Relaxed structures from a DFT study of Lu on Hf's site in HfO2 (P21/c)

They can include metastable forms and reference structures, such as a clean host or a free molecule. Learned potentials proposed many of the starting structures, and made any amorphous part.

A periodic cell (Hf47LuO96, net moment 1 μB), relaxed in HSE06:
144
Lattice="-4.2489 10.3633 -5.2169 4.2489 10.3633 5.2169 11.0918 -5.1816 -5.2374" pbc="T T T"
Hf 7.74 5.399 -8.933
O 6.17 6.517 -7.959
O 6.655 3.847 -7.734
O 6.642 9.032 -7.734
O 8.463 11.252 -7.056
O 8.478 0.874 -7.039
O 3.366 6.04 -7.035
O 8.477 6.055 -7.044
Hf 5.089 4.964 -6.76
Hf 5.082 10.151 -6.754
Hf 7.307 2.379 -6.317
Hf 2.193 7.544 -6.321
Hf 7.301 7.561 -6.325
O 9.018 -1.719 -6.04
O 3.923 3.452 -6.037
O 9.024 3.466 -6.039
O -1.206 8.64 -6.031
O 3.909 8.634 -6.042
O 9.012 8.641 -6.044
O 10.85 1.259 -5.358
O 5.733 6.433 -5.353
O 0.636 11.606 -5.354
O 10.841 11.651 -5.359
O 10.847 -3.917 -5.35
O 5.74 1.257 -5.344
O 0.62 6.434 -5.334
O 10.773 6.401 -5.291
O 5.735 11.625 -5.339
O 6.224 3.926 -5.119
O 1.1 9.089 -5.126
O 6.214 9.113 -5.125
O 8.044 1.726 -4.424
O 2.936 6.894 -4.436
O 8.017 6.92 -4.416
O -2.178 12.078 -4.424
O 8.048 12.087 -4.431
O 2.917 12.081 -4.344
Hf 9.762 -2.373 -4.15
Hf 9.764 2.812 -4.153
Hf 4.653 7.973 -4.159
Hf 9.769 13.176 -4.154
Hf 4.657 2.805 -4.143
Hf -0.481 7.978 -4.14
Hf 9.751 7.981 -4.14
Hf -0.468 13.176 -4.131
Hf 4.652 13.172 -4.129
Hf 1.729 10.528 -3.757
Hf 6.872 0.217 -3.704
Hf 11.971 0.221 -3.725
Hf 1.76 5.395 -3.7
Hf 6.873 5.392 -3.711
Hf 11.975 5.407 -3.709
Hf 6.886 10.584 -3.719
Hf 11.969 10.589 -3.709
Hf 6.876 15.76 -3.708
O 8.589 -0.861 -3.427
O 3.484 4.314 -3.417
O 8.591 4.311 -3.423
O -1.639 9.484 -3.412
O 3.496 9.474 -3.418
O 8.588 9.503 -3.426
O 3.476 14.683 -3.426
O 8.593 14.679 -3.431
O 0.2 11.656 -2.767
O 5.308 1.335 -2.735
O 10.404 1.338 -2.74
O 0.19 6.526 -2.723
O 5.31 6.506 -2.733
O 10.407 6.52 -2.709
O 5.294 11.681 -2.723
O 10.412 11.701 -2.736
O 5.314 16.881 -2.731
O 0.604 14.291 -2.563
O 5.787 -1.337 -2.508
O 5.791 3.838 -2.506
O 10.892 3.845 -2.511
O 0.669 3.855 -2.499
O 0.696 9.044 -2.503
O 5.83 8.997 -2.515
O 10.893 9.03 -2.501
O 5.789 14.201 -2.513
O 2.511 0.878 -1.816
O 7.601 0.861 -1.792
O 7.614 6.022 -1.808
O 12.715 6.045 -1.804
O 2.516 6.077 -1.818
O 2.58 11.195 -1.821
O 7.601 11.225 -1.814
O 2.487 16.402 -1.803
Hf 4.216 -0.22 -1.546
Hf -0.902 4.962 -1.531
Hf 4.22 4.966 -1.534
Hf 9.338 4.958 -1.53
Hf 4.355 10.084 -1.53
Hf 9.33 10.149 -1.534
Hf -0.892 10.164 -1.518
Hf 4.224 15.327 -1.529
Hf -0.925 15.351 -1.53
Hf 1.322 2.379 -1.089
Hf 6.432 2.382 -1.092
Hf 11.546 2.386 -1.102
Hf 6.467 7.521 -1.086
Hf 1.319 7.561 -1.091
Hf 11.546 7.558 -1.096
Hf 6.445 12.748 -1.083
Lu 1.256 12.832 -1.064
Hf 1.318 17.925 -1.097
O 8.159 3.439 -0.801
O 3.041 3.468 -0.805
O 13.264 3.468 -0.814
O 8.17 8.628 -0.82
O 3.02 8.728 -0.806
O 3.143 13.799 -0.815
O 4.87 6.435 -0.12
O 9.983 6.433 -0.117
O 4.9 11.587 -0.115
O 0.231 3.929 0.106
O 5.359 3.916 0.093
O 10.465 3.925 0.101
O 0.251 9.097 0.108
O 5.376 9.081 0.1
O 10.466 9.111 0.106
O 5.403 14.286 0.117
O 0.167 14.352 0.143
O 0.241 19.481 0.106
O 2.08 6.9 0.779
O 7.187 6.901 0.801
O 12.289 6.912 0.798
O 2.101 12.037 0.844
O 7.194 12.086 0.799
O 2.059 17.266 0.797
Hf 3.781 8.001 1.089
Hf 8.907 7.984 1.076
Hf 3.78 13.162 1.073
Hf 5.992 5.393 1.521
Hf 6.013 10.584 1.524
O 2.561 4.297 1.801
O 2.597 9.471 1.827
O 7.729 9.493 1.79
O 2.601 14.673 1.793
O 4.429 6.549 2.491
O 4.451 11.699 2.499
O 4.926 9.043 2.71
Hf 3.347 10.154 3.694

A periodic cell (Hf47LuO96, charge +1, net moment 2 μB), relaxed in HSE06:
144
Lattice="-4.2489 10.3633 -5.2169 4.2489 10.3633 5.2169 11.0918 -5.1816 -5.2374" pbc="T T T"
Hf 7.743 5.396 -8.935
O 6.178 6.516 -7.961
O 6.656 3.846 -7.743
O 6.646 9.034 -7.74
O 8.487 0.865 -7.06
O 8.457 11.245 -7.052
O 3.368 6.043 -7.035
O 8.488 6.054 -7.044
Hf 5.093 4.968 -6.765
Hf 5.081 10.152 -6.757
Hf 7.3 2.373 -6.332
Hf 2.199 7.551 -6.324
Hf 7.304 7.561 -6.33
O 9.029 8.629 -6.051
O 9.011 -1.716 -6.035
O 3.933 3.449 -6.046
O 9.019 3.458 -6.048
O -1.207 8.637 -6.032
O 3.913 8.642 -6.038
O 10.847 -3.921 -5.356
O 10.844 1.242 -5.359
O 5.737 6.437 -5.353
O 10.842 11.641 -5.361
O 5.734 1.254 -5.35
O 0.629 6.442 -5.336
O 10.841 6.389 -5.268
O 0.634 11.609 -5.35
O 5.733 11.623 -5.333
O 6.229 3.924 -5.126
O 1.101 9.099 -5.119
O 6.226 9.113 -5.131
O 8.036 1.71 -4.441
O 2.944 6.922 -4.431
O 8.029 6.909 -4.423
O -2.178 12.082 -4.424
O 8.052 12.092 -4.438
O 2.903 12.091 -4.327
Hf 9.76 -2.374 -4.151
Hf 9.733 2.786 -4.16
Hf 4.667 7.987 -4.158
Hf 9.773 13.181 -4.163
Hf 4.662 2.806 -4.144
Hf -0.48 7.975 -4.143
Hf 9.747 7.98 -4.143
Hf -0.465 13.179 -4.14
Hf 4.645 13.169 -4.125
Hf 6.864 0.209 -3.702
Hf 11.969 0.219 -3.724
Hf 11.882 5.319 -3.668
Hf 1.793 5.433 -3.697
Hf 6.871 5.388 -3.717
Hf 1.734 10.528 -3.743
Hf 6.889 10.583 -3.726
Hf 11.965 10.584 -3.717
Hf 6.875 15.757 -3.709
O 8.586 -0.866 -3.425
O 3.498 4.328 -3.422
O 8.595 4.306 -3.42
O -1.635 9.484 -3.412
O 3.505 9.5 -3.413
O 8.594 9.505 -3.436
O 3.475 14.691 -3.428
O 8.596 14.679 -3.438
O 0.206 11.668 -2.763
O 5.303 1.333 -2.735
O 10.403 1.344 -2.737
O 0.188 6.52 -2.725
O 5.314 6.51 -2.736
O 10.386 6.515 -2.702
O 5.297 11.681 -2.718
O 10.417 11.7 -2.746
O 5.314 16.881 -2.731
O 0.605 14.297 -2.572
O 5.786 -1.337 -2.506
O 5.797 3.835 -2.509
O 10.892 3.85 -2.509
O 0.695 3.878 -2.506
O 0.69 9.039 -2.498
O 5.838 9.001 -2.522
O 10.893 9.025 -2.506
O 5.789 14.201 -2.515
O 2.509 0.869 -1.81
O 7.602 0.866 -1.796
O 7.603 6.017 -1.804
O 2.523 6.086 -1.811
O 12.709 6.063 -1.839
O 7.605 11.223 -1.82
O 2.482 16.397 -1.804
O 2.521 11.099 -1.683
Hf 4.218 -0.218 -1.539
Hf -0.903 4.953 -1.527
Hf 4.231 4.97 -1.536
Hf 9.312 4.958 -1.512
Hf 4.364 10.095 -1.53
Hf 9.332 10.146 -1.537
Hf -0.892 10.16 -1.52
Hf 4.223 15.338 -1.541
Hf -0.929 15.353 -1.537
Hf 1.334 2.38 -1.08
Hf 6.429 2.378 -1.089
Hf 11.544 2.379 -1.093
Hf 6.466 7.529 -1.092
Hf 1.308 7.555 -1.091
Hf 11.537 7.563 -1.09
Hf 6.466 12.749 -1.101
Lu 1.259 12.859 -1.105
Hf 1.316 17.926 -1.099
O 8.154 3.434 -0.795
O 3.048 3.468 -0.812
O 13.267 3.478 -0.845
O 8.171 8.627 -0.824
O 3.019 8.723 -0.825
O 3.175 13.774 -0.812
O 9.978 6.432 -0.112
O 4.861 6.454 -0.12
O 4.891 11.609 -0.108
O 0.232 3.923 0.098
O 5.36 3.929 0.087
O 10.463 3.923 0.098
O 0.228 9.07 0.114
O 5.374 9.094 0.094
O 10.464 9.107 0.105
O 0.188 14.331 0.137
O 5.441 14.316 0.113
O 0.243 19.478 0.098
O 2.067 6.926 0.793
O 7.182 6.909 0.798
O 12.293 6.902 0.788
O 7.184 12.098 0.799
O 2.069 17.245 0.789
O 2.144 12.063 0.911
Hf 3.782 8.004 1.08
Hf 8.905 7.982 1.077
Hf 3.93 13.227 1.082
Hf 5.993 5.402 1.514
Hf 6.025 10.583 1.528
O 2.566 4.308 1.791
O 7.73 9.495 1.79
O 2.602 9.552 1.761
O 2.584 14.59 1.785
O 4.427 6.558 2.488
O 4.469 11.728 2.498
O 4.903 9.052 2.701
Hf 3.349 10.174 3.684

A periodic cell (Hf47LuO96, net moment 1 μB), relaxed in HSE06:
144
Lattice="-4.2489 10.3633 -5.2169 4.2489 10.3633 5.2169 11.0918 -5.1816 -5.2374" pbc="T T T"
Hf 7.743 5.393 -8.929
O 6.176 6.514 -7.956
O 6.651 3.843 -7.738
O 6.645 9.029 -7.734
O 8.49 0.868 -7.053
O 3.367 6.045 -7.027
O 8.482 6.045 -7.036
O 8.463 11.23 -7.037
Hf 5.09 4.966 -6.759
Hf 5.084 10.15 -6.754
Hf 7.307 2.374 -6.33
Hf 2.199 7.565 -6.312
Hf 7.308 7.556 -6.324
O 9.031 8.626 -6.051
O 9.013 -1.717 -6.025
O 3.932 3.447 -6.045
O 9.021 3.459 -6.039
O -1.208 8.649 -6.017
O 3.922 8.638 -6.04
O 10.843 -3.924 -5.354
O 5.742 1.253 -5.351
O 10.848 11.641 -5.361
O 10.844 1.241 -5.349
O 0.636 6.447 -5.332
O 5.74 6.433 -5.347
O 10.846 6.391 -5.264
O 0.63 11.623 -5.346
O 5.736 11.619 -5.336
O 6.23 3.923 -5.124
O 1.106 9.106 -5.103
O 6.231 9.11 -5.126
O 8.04 1.713 -4.438
O 2.95 6.921 -4.421
O 8.035 6.91 -4.424
O -2.186 12.082 -4.42
O 2.925 12.091 -4.403
O 8.051 12.091 -4.434
Hf 9.742 2.787 -4.158
Hf 9.762 7.984 -4.15
Hf 9.771 13.175 -4.162
Hf 9.764 -2.376 -4.147
Hf 4.663 2.805 -4.147
Hf -0.463 7.985 -4.132
Hf 4.675 7.992 -4.146
Hf -0.461 13.174 -4.14
Hf 4.646 13.169 -4.131
Hf 6.867 0.21 -3.703
Hf 11.974 0.214 -3.714
Hf 11.888 5.323 -3.673
Hf 1.799 5.43 -3.693
Hf 6.874 5.394 -3.71
Hf 1.764 10.572 -3.68
Hf 6.876 10.577 -3.708
Hf 11.976 10.578 -3.72
Hf 6.873 15.759 -3.703
O 8.59 -0.867 -3.426
O 3.505 4.322 -3.422
O 8.599 4.313 -3.422
O -1.648 9.474 -3.402
O 3.501 9.491 -3.438
O 8.593 9.499 -3.431
O 3.472 14.677 -3.414
O 8.596 14.68 -3.437
O 0.152 11.666 -2.768
O 5.306 1.334 -2.736
O 10.409 1.343 -2.732
O 0.192 6.506 -2.724
O 5.311 6.515 -2.73
O 10.394 6.52 -2.703
O 5.315 11.699 -2.726
O 10.425 11.697 -2.749
O 5.32 16.896 -2.731
O 0.622 14.283 -2.574
O 5.79 -1.327 -2.499
O 5.802 3.841 -2.513
O 10.895 3.85 -2.508
O 0.697 3.872 -2.501
O 0.671 9.015 -2.492
O 5.807 9.025 -2.516
O 10.898 9.024 -2.503
O 5.79 14.214 -2.507
O 2.51 0.869 -1.806
O 7.615 0.87 -1.815
O 2.512 6.048 -1.799
O 7.604 6.043 -1.808
O 12.708 6.054 -1.83
O 2.515 11.153 -1.791
O 7.622 11.233 -1.821
O 2.502 16.428 -1.823
Hf 4.225 -0.214 -1.52
Hf -0.898 4.955 -1.52
Hf 4.237 4.964 -1.531
Hf 9.311 4.969 -1.515
Hf 4.223 10.143 -1.538
Hf 9.335 10.144 -1.54
Hf -0.881 10.16 -1.518
Hf -0.907 15.338 -1.533
Hf 4.229 15.349 -1.533
Hf 1.337 2.374 -1.078
Hf 6.437 2.372 -1.092
Hf 11.549 2.371 -1.091
Hf 1.327 7.551 -1.085
Hf 6.441 7.563 -1.093
Hf 11.542 7.561 -1.087
Hf 6.457 12.741 -1.104
Lu 1.324 12.8 -1.135
Hf 1.323 17.926 -1.096
O 3.05 3.462 -0.813
O 8.158 3.453 -0.806
O 13.272 3.471 -0.849
O 3.066 8.606 -0.825
O 8.163 8.642 -0.818
O 3.152 13.868 -0.745
O 4.871 6.444 -0.114
O 9.98 6.435 -0.111
O 4.876 11.634 -0.108
O 0.235 3.92 0.105
O 5.363 3.929 0.084
O 10.465 3.925 0.101
O 0.236 9.07 0.118
O 5.361 9.114 0.106
O 10.465 9.104 0.107
O 0.197 14.329 0.138
O 5.458 14.315 0.121
O 0.241 19.478 0.105
O 2.055 6.922 0.821
O 7.185 6.911 0.791
O 12.294 6.903 0.794
O 7.189 12.086 0.794
O 2.081 17.236 0.788
O 2.165 12.04 0.898
Hf 3.785 7.995 1.071
Hf 8.898 7.989 1.08
Hf 3.93 13.239 1.087
Hf 5.997 5.403 1.513
Hf 6.018 10.579 1.522
O 2.612 9.562 1.748
O 2.572 4.304 1.796
O 7.728 9.493 1.803
O 2.579 14.584 1.821
O 4.434 6.545 2.49
O 4.469 11.722 2.503
O 4.903 9.047 2.711
Hf 3.353 10.173 3.685

A periodic cell (Hf47LuO96, charge -1), relaxed in HSE06:
144
Lattice="-4.2489 10.3633 -5.2169 4.2489 10.3633 5.2169 11.0918 -5.1816 -5.2374" pbc="T T T"
Hf 7.741 5.396 -8.93
O 6.169 6.515 -7.958
O 6.65 3.844 -7.733
O 6.644 9.026 -7.733
O 8.478 0.873 -7.034
O 3.364 6.041 -7.03
O 8.472 6.044 -7.039
O 8.469 11.236 -7.044
Hf 5.086 4.963 -6.759
Hf 5.086 10.148 -6.757
Hf 7.313 2.381 -6.319
Hf 2.194 7.558 -6.311
Hf 7.307 7.556 -6.322
O 9.023 -1.726 -6.043
O 3.925 3.449 -6.041
O 9.029 3.466 -6.036
O -1.202 8.649 -6.023
O 3.921 8.629 -6.049
O 9.017 8.635 -6.048
O 10.844 -3.921 -5.351
O 10.848 1.256 -5.352
O 0.634 11.622 -5.355
O 10.848 11.649 -5.362
O 5.747 1.256 -5.348
O 0.627 6.439 -5.333
O 5.738 6.43 -5.349
O 10.784 6.396 -5.292
O 5.738 11.619 -5.344
O 6.226 3.926 -5.121
O 1.108 9.1 -5.113
O 6.221 9.109 -5.125
O 8.048 1.731 -4.425
O 2.941 6.897 -4.428
O 8.026 6.92 -4.42
O -2.187 12.081 -4.423
O 2.936 12.089 -4.425
O 8.046 12.086 -4.429
Hf 9.767 -2.377 -4.152
Hf 9.773 2.814 -4.153
Hf 9.77 7.983 -4.153
Hf 9.768 13.17 -4.156
Hf 4.659 2.804 -4.148
Hf -0.462 7.989 -4.133
Hf 4.664 7.98 -4.15
Hf -0.461 13.17 -4.136
Hf 4.651 13.172 -4.14
Hf 6.877 0.217 -3.711
Hf 11.979 0.215 -3.718
Hf 1.767 5.394 -3.701
Hf 6.876 5.398 -3.708
Hf 11.985 5.411 -3.714
Hf 1.768 10.577 -3.692
Hf 6.875 10.577 -3.705
Hf 11.979 10.585 -3.717
Hf 6.873 15.762 -3.706
O 3.498 9.477 -3.451
O 8.597 -0.861 -3.437
O 3.491 4.31 -3.422
O 8.596 4.32 -3.429
O -1.65 9.477 -3.41
O 8.59 9.496 -3.425
O 3.478 14.677 -3.421
O 8.595 14.682 -3.435
O 0.149 11.658 -2.778
O 5.313 1.335 -2.74
O 10.412 1.336 -2.739
O 0.194 6.51 -2.725
O 5.308 6.511 -2.731
O 10.416 6.524 -2.712
O 5.312 11.7 -2.733
O 10.419 11.699 -2.742
O 5.319 16.894 -2.732
O 0.624 14.274 -2.567
O 5.793 -1.328 -2.505
O 0.672 3.846 -2.499
O 5.796 3.844 -2.514
O 10.895 3.844 -2.512
O 0.671 9.014 -2.504
O 5.801 9.02 -2.513
O 10.901 9.029 -2.503
O 5.793 14.213 -2.511
O 2.513 0.876 -1.814
O 7.616 0.863 -1.817
O 2.505 6.042 -1.809
O 7.614 6.047 -1.813
O 12.711 6.027 -1.792
O 2.522 11.152 -1.842
O 7.617 11.233 -1.817
O 2.502 16.419 -1.815
Hf 4.226 -0.214 -1.529
Hf -0.896 4.965 -1.528
Hf 4.226 4.96 -1.533
Hf 9.337 4.969 -1.536
Hf 4.216 10.143 -1.544
Hf 9.334 10.147 -1.541
Hf -0.879 10.162 -1.521
Hf -0.902 15.333 -1.531
Hf 4.232 15.332 -1.524
Hf 1.326 2.372 -1.091
Hf 6.443 2.375 -1.099
Hf 11.551 2.377 -1.102
Hf 1.33 7.553 -1.09
Hf 6.441 7.556 -1.091
Hf 11.551 7.555 -1.098
Hf 6.438 12.741 -1.09
Lu 1.322 12.763 -1.095
Hf 1.329 17.923 -1.095
O 3.044 3.461 -0.811
O 8.166 3.457 -0.818
O 13.271 3.456 -0.823
O 3.063 8.613 -0.818
O 8.162 8.641 -0.817
O 3.138 13.851 -0.775
O 4.878 6.428 -0.119
O 9.984 6.436 -0.118
O 4.886 11.612 -0.116
O 0.235 3.926 0.107
O 5.363 3.919 0.085
O 10.47 3.927 0.1
O 0.261 9.093 0.11
O 5.361 9.099 0.11
O 10.468 9.107 0.102
O 0.179 14.348 0.136
O 5.421 14.291 0.117
O 0.239 19.48 0.109
O 2.07 6.894 0.799
O 7.186 6.908 0.795
O 12.29 6.914 0.8
O 7.197 12.077 0.792
O 2.069 17.265 0.796
O 2.096 12.068 0.886
Hf 3.786 7.991 1.08
Hf 8.901 7.989 1.076
Hf 3.783 13.172 1.08
Hf 5.998 5.391 1.517
Hf 6.009 10.578 1.516
O 2.57 4.293 1.802
O 2.611 9.481 1.81
O 7.731 9.494 1.798
O 2.608 14.685 1.809
O 4.437 6.536 2.491
O 4.455 11.691 2.503
O 4.93 9.036 2.718
Hf 3.353 10.149 3.691
